Relaxed structures: Fm-3m KCl(100) on I-42d CuGaS2(110)

6 cells of KCl(100) on 3 of CuGaS2(110), with [001] along [1-11]; the film is strained by +3.2% and −2.4% in the plane and +0.2% along its normal. The learned potential PET-MAD placed the film on the substrate, for up to three pairs of terminations. DFT then relaxed up to 6 Å on each side of the interface, with the rest of the substrate held and the rest of the film rigid, and the same atoms of each slab alone.

The interface (36 Cl, 36 Cu, 36 Ga, 36 K and 72 S atoms), relaxed in r2SCAN+rVV10:
216
Lattice="6.4373 0 0 0.2435 18.2918 0 0 0 53.76" pbc="T T F"
S 3.248 2.337 6.975
S 1.183 8.434 6.975
S 5.556 14.531 6.975
S 5.389 5.406 7.299
S 3.324 11.504 7.299
S 1.26 17.601 7.299
Ga 2.929 0.373 7.82
Cu 5.068 3.237 7.828
Ga 0.864 6.47 7.82
Cu 3.003 9.334 7.828
Ga 5.237 12.568 7.82
Cu 0.939 15.431 7.828
Cu 2.353 2.87 8.996
Cu 0.289 8.968 8.996
Cu 4.661 15.065 8.996
S 0.088 2.283 9.207
S 2.195 5.25 9.175
Ga 4.312 6.092 9.172
S 4.461 8.38 9.207
S 6.568 11.347 9.175
Ga 2.247 12.189 9.172
S 2.397 14.477 9.207
S 4.503 17.445 9.175
Ga 6.62 18.287 9.172
S 3.263 2.287 11.041
Cu 1.143 6.093 11.036
S 1.199 8.384 11.041
Cu 5.516 12.19 11.036
S 5.572 14.482 11.041
Cu 3.451 18.287 11.036
Ga 5.424 3.061 11.051
S 5.42 5.346 11.058
Ga 3.359 9.158 11.051
S 3.355 11.443 11.058
Ga 1.295 15.255 11.051
S 1.29 17.541 11.058
Cu 0 0 12.927
S 6.467 2.285 12.929
Ga 2.186 3.049 12.927
S 2.218 5.337 12.925
Cu 4.373 6.097 12.927
S 4.402 8.382 12.929
Ga 0.122 9.146 12.927
S 0.153 11.434 12.925
Cu 2.308 12.194 12.927
S 2.337 14.48 12.929
Ga 4.495 15.243 12.927
S 4.526 17.531 12.925
Ga 3.219 0 14.803
S 3.25 2.288 14.805
Cu 5.405 3.049 14.803
S 5.434 5.334 14.801
Ga 1.154 6.097 14.803
S 1.185 8.385 14.805
Cu 3.34 9.146 14.803
S 3.37 11.431 14.801
Ga 5.527 12.194 14.803
S 5.558 14.482 14.805
Cu 1.276 15.243 14.803
S 1.305 17.528 14.801
Ga 0 0 16.679
S 0.031 2.288 16.677
Cu 2.186 3.049 16.679
S 2.216 5.334 16.68
Ga 4.373 6.097 16.679
S 4.404 8.385 16.677
Cu 0.122 9.146 16.679
S 6.588 11.431 16.68
Ga 2.308 12.194 16.679
S 2.34 14.482 16.677
Cu 4.495 15.243 16.679
S 4.524 17.528 16.68
Cu 3.219 0 18.555
S 3.248 2.285 18.553
Ga 5.405 3.049 18.555
S 5.436 5.337 18.556
Cu 1.154 6.097 18.555
S 1.183 8.382 18.553
Ga 3.34 9.146 18.555
S 3.372 11.434 18.556
Cu 5.527 12.194 18.555
S 5.556 14.48 18.553
Ga 1.276 15.243 18.555
S 1.307 17.531 18.556
Cu 0 0 20.43
S 6.467 2.285 20.432
Ga 2.186 3.049 20.43
S 2.218 5.337 20.428
Cu 4.373 6.097 20.43
S 4.402 8.382 20.432
Ga 0.122 9.146 20.43
S 0.153 11.434 20.428
Cu 2.308 12.194 20.43
S 2.337 14.48 20.432
Ga 4.495 15.243 20.43
S 4.526 17.531 20.428
Ga 3.219 0 22.306
S 3.25 2.288 22.308
Cu 5.405 3.049 22.306
S 5.434 5.334 22.304
Ga 1.154 6.097 22.306
S 1.185 8.385 22.308
Cu 3.34 9.146 22.306
S 3.37 11.431 22.304
Ga 5.527 12.194 22.306
S 5.558 14.482 22.308
Cu 1.276 15.243 22.306
S 1.305 17.528 22.304
Ga 0.004 0.036 24.158
S 6.44 2.309 24.19
Cu 2.19 3.02 24.228
S 2.225 5.322 24.183
Ga 4.375 6.104 24.175
S 4.421 8.39 24.182
Cu 0.153 9.128 24.22
S 0.175 11.422 24.178
Ga 2.33 12.181 24.182
S 2.317 14.479 24.153
Cu 4.456 15.258 24.16
S 4.525 17.549 24.203
S 5.479 5.332 26.027
S 3.463 11.427 26.027
S 5.528 14.4 25.991
Ga 1.194 15.247 26
S 1.315 17.534 26.033
Ga 5.312 3.054 26.058
Cu 1.235 6.077 26.108
S 1.235 8.38 26.098
Ga 3.394 9.133 26.098
Cu 5.674 12.095 26.147
S 3.179 2.209 26.153
Cu 3.569 18.144 26.245
Ga 4.14 15.605 27.256
Cu 6.036 0.124 27.447
Cu 1.962 12.351 27.362
Cu 4.071 6.232 27.494
S 6.332 2.301 27.94
Ga 1.993 3.206 27.864
Ga 0.15 9.33 27.864
S 2.264 14.532 27.868
S 4.48 8.398 27.966
S 2.127 5.388 28.068
S 6.535 11.522 28.149
S 4.455 17.504 28.261
Cl 1.156 8.673 29.963
Cl 2.386 2.538 30.175
K 2.23 17.789 30.882
K 5.335 2.703 30.954
K 1.742 5.736 31.031
K 4.632 8.824 31.045
K 1.548 11.901 30.986
K 5.1 14.924 31.165
Cl 4.972 5.754 31.258
Cl 4.701 11.827 31.344
Cl 1.856 14.863 31.366
Cl 5.531 18.019 31.414
Cl 5.035 2.728 34.232
Cl 1.743 5.75 34.202
Cl 4.883 8.785 34.239
K 1.819 2.681 34.314
K 4.961 5.747 34.273
Cl 1.682 11.781 34.265
K 4.913 11.876 34.305
K 1.86 14.898 34.318
Cl 5.077 14.901 34.34
K 5.248 17.937 34.336
Cl 2.051 17.988 34.265
K 1.663 8.797 34.35
Cl 1.692 2.701 37.405
K 4.911 2.701 37.405
K 1.733 5.75 37.405
Cl 4.951 5.75 37.405
Cl 1.773 8.799 37.405
K 4.992 8.799 37.405
K 1.814 11.847 37.405
Cl 5.032 11.847 37.405
Cl 1.854 14.896 37.405
K 5.073 14.896 37.405
K 1.895 17.944 37.405
Cl 5.114 17.944 37.405
K 1.692 2.701 40.531
Cl 4.911 2.701 40.531
Cl 1.733 5.75 40.531
K 4.951 5.75 40.531
K 1.773 8.799 40.531
Cl 4.992 8.799 40.531
Cl 1.814 11.847 40.531
K 5.032 11.847 40.531
K 1.854 14.896 40.531
Cl 5.073 14.896 40.531
Cl 1.895 17.944 40.531
K 5.114 17.944 40.531
Cl 1.686 2.702 43.657
K 4.924 2.709 43.659
K 1.746 5.758 43.659
Cl 4.945 5.75 43.657
Cl 1.767 8.799 43.657
K 5.005 8.807 43.659
Cl 5.027 11.848 43.657
K 1.827 11.855 43.659
Cl 1.848 14.896 43.657
K 5.086 14.904 43.659
Cl 5.108 17.945 43.657
K 1.908 17.953 43.659
K 1.695 2.702 46.761
Cl 4.913 2.701 46.779
Cl 1.734 5.749 46.779
K 4.954 5.751 46.761
K 1.776 8.8 46.761
Cl 4.994 8.798 46.779
Cl 1.816 11.846 46.779
K 5.035 11.848 46.761
K 1.857 14.897 46.761
Cl 5.075 14.895 46.779
Cl 1.897 17.944 46.779
K 5.116 17.945 46.761

The strained slab of Fm-3m KCl(100) alone (36 Cl and 36 K atoms), relaxed in r2SCAN+rVV10:
72
Lattice="6.4373 0 0 0.2435 18.2918 0 0 0 28.8" pbc="T T F"
Cl 1.687 2.712 6.596
K 4.906 2.713 6.622
K 1.731 5.758 6.615
Cl 4.95 5.761 6.592
Cl 1.771 8.801 6.593
K 4.992 8.809 6.614
K 1.812 11.858 6.621
Cl 5.021 11.857 6.595
Cl 1.846 14.906 6.592
K 5.068 14.904 6.617
K 1.887 17.955 6.618
Cl 5.103 17.952 6.598
K 1.687 2.709 9.712
Cl 4.898 2.708 9.711
Cl 1.724 5.757 9.707
K 4.963 5.757 9.706
K 1.77 8.803 9.704
Cl 4.987 8.804 9.709
Cl 1.806 11.852 9.709
K 5.029 11.854 9.708
K 1.855 14.901 9.707
Cl 5.063 14.898 9.71
K 5.106 17.948 9.707
Cl 1.884 17.953 9.709
Cl 1.68 2.703 12.833
K 4.899 2.703 12.833
K 1.721 5.752 12.833
Cl 4.94 5.752 12.833
Cl 1.761 8.8 12.833
K 4.98 8.8 12.833
K 1.802 11.849 12.833
Cl 5.021 11.849 12.833
Cl 1.843 14.898 12.833
K 5.061 14.898 12.833
K 1.883 17.946 12.833
Cl 5.102 17.946 12.833
K 1.68 2.703 15.96
Cl 4.899 2.703 15.96
Cl 1.721 5.752 15.96
K 4.94 5.752 15.96
K 1.761 8.8 15.96
Cl 4.98 8.8 15.96
Cl 1.802 11.849 15.96
K 5.021 11.849 15.96
K 1.843 14.898 15.96
Cl 5.061 14.898 15.96
Cl 1.883 17.946 15.96
K 5.102 17.946 15.96
Cl 1.674 2.703 19.086
K 4.912 2.711 19.088
K 1.734 5.76 19.088
Cl 4.934 5.752 19.086
Cl 1.756 8.801 19.086
K 4.993 8.809 19.088
Cl 5.015 11.849 19.086
K 1.815 11.857 19.088
Cl 1.837 14.898 19.086
K 5.074 14.906 19.088
Cl 5.096 17.947 19.086
K 1.896 17.954 19.088
K 1.683 2.704 22.19
Cl 4.901 2.702 22.208
Cl 1.723 5.751 22.208
K 4.942 5.753 22.19
K 1.764 8.801 22.19
Cl 4.982 8.799 22.208
Cl 1.804 11.848 22.208
K 5.024 11.85 22.19
K 1.845 14.899 22.19
Cl 5.063 14.897 22.208
Cl 1.885 17.945 22.208
K 5.105 17.947 22.19
